Relaxed surfaces of Zn7Hf3Sr2 (P-3m1)

Miller indices refer to the conventional cell with roughly a = 4.3 Å, c = 33.5 Å. A slab's termination, or an adsorbate's site, needn't be the most stable one. Unless it was free, the lattice is the bulk crystal's, which may come from another functional.

A (11-22) slab (30 Hf, 20 Sr and 70 Zn atoms, net moment 2 μB), relaxed in r2SCAN+rVV10:
120
Lattice="7.4104 0 0 0 33.9992 0 0 0 26.0484" pbc="T T F"
Zn 0.981 0.324 7.75
Zn 1.271 2.89 8.021
Sr 0.089 22.711 7.993
Hf 3.705 1.374 8.119
Zn 6.135 2.931 8.061
Sr 4.94 18.708 8.096
Hf 3.698 4.256 8.435
Zn 1.259 5.668 8.411
Zn 6.119 5.761 8.445
Zn 2.504 24.93 8.441
Zn 4.999 24.871 8.453
Zn 1.196 8.37 8.684
Zn 6.114 8.438 8.714
Hf 3.676 7.171 8.808
Sr 3.618 10.646 8.798
Hf 0.031 26.086 8.86
Zn 2.453 27.604 8.882
Zn 5.013 27.579 8.886
Hf 0.019 28.994 9.3
Zn 2.445 30.48 9.326
Zn 5.007 30.496 9.332
Sr 6.167 14.702 9.619
Hf 0.024 31.998 9.653
Zn 4.992 33.473 9.718
Zn 2.468 33.463 9.777
Hf 7.344 1.009 10.112
Sr 1.196 18.378 10.092
Zn 2.415 2.532 10.29
Zn 4.941 2.545 10.311
Sr 3.769 22.161 10.262
Hf 7.394 4.019 10.413
Zn 2.43 5.503 10.714
Zn 4.926 5.475 10.711
Zn 1.285 24.356 10.69
Zn 6.222 24.36 10.691
Hf 7.369 7.042 10.842
Hf 3.752 25.673 10.858
Zn 4.898 8.347 11.019
Zn 2.429 8.356 11.015
Sr 7.344 10.6 11.116
Zn 1.282 27.189 11.142
Zn 6.191 27.209 11.15
Hf 3.722 28.717 11.236
Zn 1.246 30.239 11.582
Zn 6.2 30.23 11.577
Sr 2.499 14.341 11.679
Hf 3.715 31.67 11.717
Zn 6.172 33.132 11.96
Zn 1.234 33.17 11.964
Hf 3.71 0.691 12.081
Sr 4.899 18.051 12.214
Zn 1.2 2.209 12.396
Zn 6.164 2.25 12.411
Hf 3.666 3.713 12.618
Sr 0.045 21.777 12.576
Zn 1.188 5.218 12.812
Zn 6.161 5.218 12.81
Zn 2.515 24.01 12.854
Zn 4.975 24.002 12.851
Hf 3.674 6.757 13.023
Hf 0.031 25.358 13.026
Zn 1.19 8.105 13.195
Zn 6.14 8.113 13.198
Zn 2.517 26.897 13.236
Zn 4.954 26.897 13.238
Hf 0.04 28.402 13.431
Sr 3.66 10.338 13.473
Zn 4.951 29.865 13.637
Zn 2.505 29.906 13.652
Sr 6.217 14.063 13.834
Hf 7.406 31.424 13.967
Zn 2.471 32.944 14.084
Zn 4.944 32.982 14.089
Hf 7.401 0.444 14.332
Sr 1.207 17.773 14.369
Zn 2.459 1.876 14.467
Zn 4.915 1.885 14.471
Hf 7.393 3.398 14.812
Zn 2.424 4.925 14.906
Zn 4.925 4.906 14.898
Sr 3.771 21.515 14.932
Zn 1.276 23.759 15.034
Zn 6.217 23.768 15.03
Hf 7.363 6.442 15.19
Hf 3.746 25.073 15.206
Zn 1.275 26.612 15.334
Zn 6.19 26.639 15.338
Zn 2.42 7.759 15.359
Zn 4.893 7.755 15.358
Hf 3.722 28.096 15.635
Zn 6.175 29.57 15.737
Sr 7.347 9.954 15.787
Zn 1.29 29.583 15.758
Hf 3.771 31.106 15.936
Sr 2.51 13.737 15.957
Zn 6.123 32.641 16.331
Zn 1.237 32.651 16.272
Hf 3.681 0.117 16.395
Sr 4.949 17.413 16.429
Zn 1.261 1.635 16.722
Zn 6.109 1.619 16.716
Hf 3.686 3.121 16.748
Zn 1.252 4.51 17.166
Zn 6.103 4.535 17.162
Hf 3.674 6.028 17.188
Hf 0.029 24.944 17.241
Sr 0.087 21.468 17.25
Zn 5.002 23.677 17.334
Zn 2.51 23.744 17.364
Zn 1.201 7.185 17.607
Zn 6.116 7.244 17.595
Zn 2.446 26.447 17.637
Zn 4.997 26.354 17.603
Hf 0.007 27.859 17.614
Hf 0 30.74 17.93
Sr 6.176 13.407 17.952
Zn 2.434 29.224 18.027
Zn 4.98 29.184 17.988
Sr 3.616 9.404 18.055
Zn 2.725 31.791 18.298

A (11-23) slab (30 Hf, 20 Sr and 70 Zn atoms, net moment 3.6 μB), relaxed in r2SCAN+rVV10 with the first 48 atoms held:
120
Lattice="7.4104 0 0 3.7052 34.334 0 0 0 25.9866" pbc="T T F"
Zn 1.235 4.859 10.994
Zn 6.175 5.011 11.023
Hf 3.705 28.133 11.067
Sr 4.94 17.508 11.223
Hf 3.705 6.499 11.306
Zn 6.175 29.539 11.335
Zn 8.645 29.783 11.381
Zn 1.235 7.789 11.551
Zn 6.175 7.821 11.557
Hf 3.705 31.193 11.649
Sr 7.41 21.082 11.903
Zn 8.645 32.589 11.915
Sr 3.705 10.053 11.982
Zn 6.175 32.881 11.97
Hf 3.705 34.276 12.236
Zn 4.94 23.314 12.328
Zn 9.881 23.346 12.334
Zn 2.47 1.353 12.504
Zn 4.94 1.596 12.551
Hf 7.41 24.636 12.579
Sr 6.175 13.627 12.662
Hf 7.41 3.002 12.818
Zn 4.94 26.124 12.862
Zn 9.881 26.277 12.891
Zn 4.94 4.459 13.095
Zn 2.47 4.612 13.124
Hf 7.41 27.733 13.168
Sr 8.645 17.108 13.324
Hf 7.41 6.099 13.407
Zn 9.881 29.139 13.436
Zn 4.94 29.383 13.482
Zn 2.47 7.421 13.659
Zn 4.94 7.39 13.653
Hf 7.41 30.793 13.751
Sr 3.705 20.682 14.004
Zn 4.94 32.189 14.016
Sr 7.41 9.653 14.084
Zn 9.881 32.481 14.072
Hf 7.41 33.876 14.337
Zn 6.175 22.946 14.435
Zn 8.645 22.915 14.429
Zn 6.175 0.953 14.606
Zn 1.235 1.196 14.652
Hf 3.705 24.236 14.681
Sr 2.47 13.227 14.764
Hf 3.705 2.602 14.92
Zn 8.645 25.724 14.964
Zn 6.175 25.877 14.993
Sr 7.5 22.465 7.35
Zn 8.462 34.143 7.818
Zn 4.967 24.502 7.975
Zn 9.891 24.582 7.981
Hf 7.474 0.846 8.247
Zn 5.013 2.368 8.245
Zn 2.461 2.441 8.282
Sr 6.009 14.478 8.542
Hf 7.408 25.692 8.469
Zn 4.98 27.188 8.599
Zn 9.842 27.194 8.615
Hf 7.422 3.753 8.724
Zn 5 5.197 8.769
Zn 2.45 5.291 8.816
Sr 8.6 18.019 9.1
Hf 7.417 28.582 9.053
Hf 7.432 6.712 9.238
Zn 4.956 7.9 9.227
Zn 9.859 29.998 9.191
Zn 4.99 30.135 9.22
Zn 2.458 7.971 9.268
Sr 7.358 10.222 9.489
Sr 3.738 21.697 9.575
Hf 7.433 31.623 9.612
Zn 4.995 33.104 9.733
Zn 9.89 33.231 9.838
Hf 3.658 0.363 10.191
Zn 6.194 23.838 10.18
Zn 8.666 23.838 10.176
Zn 6.155 1.828 10.456
Zn 1.256 1.947 10.497
Hf 3.728 25.134 10.456
Sr 2.337 14.03 10.563
Hf 3.733 3.42 10.683
Zn 8.655 26.603 10.808
Zn 6.172 26.697 10.823
Zn 1.238 4.039 15.163
Zn 6.166 4.132 15.179
Hf 3.677 27.316 15.304
Sr 5.073 16.706 15.423
Hf 3.683 5.602 15.531
Zn 6.154 28.789 15.49
Zn 8.665 28.908 15.531
Zn 1.217 6.897 15.806
Zn 6.155 6.897 15.81
Hf 3.752 30.373 15.795
Zn 8.636 31.838 16.148
Zn 6.121 31.965 16.254
Sr 3.673 9.039 16.411
Hf 3.682 33.447 16.375
Sr 7.463 20.513 16.497
Zn 4.952 22.764 16.719
Hf 7.389 24.023 16.748
Zn 2.421 0.6 16.767
Zn 4.961 0.738 16.796
Zn 9.865 22.835 16.76
Hf 7.404 2.154 16.933
Sr 6.22 12.716 16.886
Zn 4.96 25.444 17.171
Zn 9.821 25.539 17.218
Hf 7.399 26.982 17.262
Zn 2.43 3.547 17.388
Zn 4.978 3.541 17.371
Sr 8.812 16.258 17.445
Hf 7.413 5.044 17.517
Zn 4.95 28.294 17.705
Zn 9.808 28.367 17.741
Hf 7.346 29.89 17.739
Zn 2.443 6.233 18.012
Zn 4.93 6.153 18.006
Zn 10.064 30.927 18.168
Sr 7.32 8.27 18.637

A (10-10) slab (18 Hf, 12 Sr and 42 Zn atoms, net moment 0.5 μB), relaxed in r2SCAN+rVV10:
72
Lattice="4.2784 0 0 0 33.7289 0 0 0 25.2805" pbc="T T F"
Zn 0 8.479 7.374
Zn 0 2.987 7.548
Zn 0 5.826 7.514
Zn 0 25.157 7.545
Zn 0 27.809 7.636
Zn 0 30.644 7.61
Zn 0 33.666 7.554
Sr 0 18.815 7.921
Sr 2.139 10.913 8.584
Hf 2.139 7.407 8.728
Hf 2.139 1.444 8.804
Hf 2.139 4.428 8.817
Sr 2.139 22.698 8.766
Hf 2.139 26.248 8.894
Hf 2.139 29.224 8.904
Hf 2.139 32.202 8.851
Zn 0 8.815 9.996
Zn 0 2.928 10.14
Zn 0 5.982 10.103
Sr 0 14.984 10.067
Zn 0 24.86 10.177
Zn 0 27.698 10.23
Zn 0 30.728 10.202
Zn 0 33.716 10.165
Zn 2.139 6.041 11.325
Zn 2.139 8.885 11.252
Zn 2.139 3.004 11.363
Zn 2.139 24.799 11.429
Zn 2.139 30.703 11.43
Zn 2.139 33.71 11.392
Sr 2.139 18.694 11.457
Zn 2.139 27.678 11.452
Sr 0 11.195 12.516
Hf 0 1.509 12.632
Hf 0 4.533 12.586
Hf 0 7.627 12.567
Hf 0 32.22 12.649
Hf 0 26.102 12.714
Hf 0 29.196 12.694
Sr 0 22.534 12.764
Zn 2.139 6.051 13.829
Sr 2.139 15.035 13.823
Zn 2.139 0.019 13.888
Zn 2.139 3.026 13.851
Zn 2.139 8.93 13.851
Zn 2.139 30.725 13.917
Zn 2.139 24.844 14.028
Zn 2.139 27.688 13.955
Zn 0 0.013 15.115
Zn 0 3.001 15.079
Zn 0 6.031 15.05
Zn 0 8.869 15.104
Zn 0 30.801 15.141
Sr 0 18.745 15.214
Zn 0 27.747 15.177
Zn 0 24.914 15.284
Hf 2.139 1.526 16.43
Hf 2.139 4.505 16.376
Hf 2.139 7.481 16.387
Sr 2.139 11.031 16.515
Hf 2.139 29.301 16.463
Hf 2.139 32.285 16.477
Hf 2.139 26.322 16.553
Sr 2.139 22.816 16.697
Sr 0 14.914 17.36
Zn 0 5.92 17.644
Zn 0 0.063 17.727
Zn 0 3.085 17.67
Zn 0 8.572 17.736
Zn 0 30.742 17.733
Zn 0 27.903 17.767
Zn 0 25.25 17.906
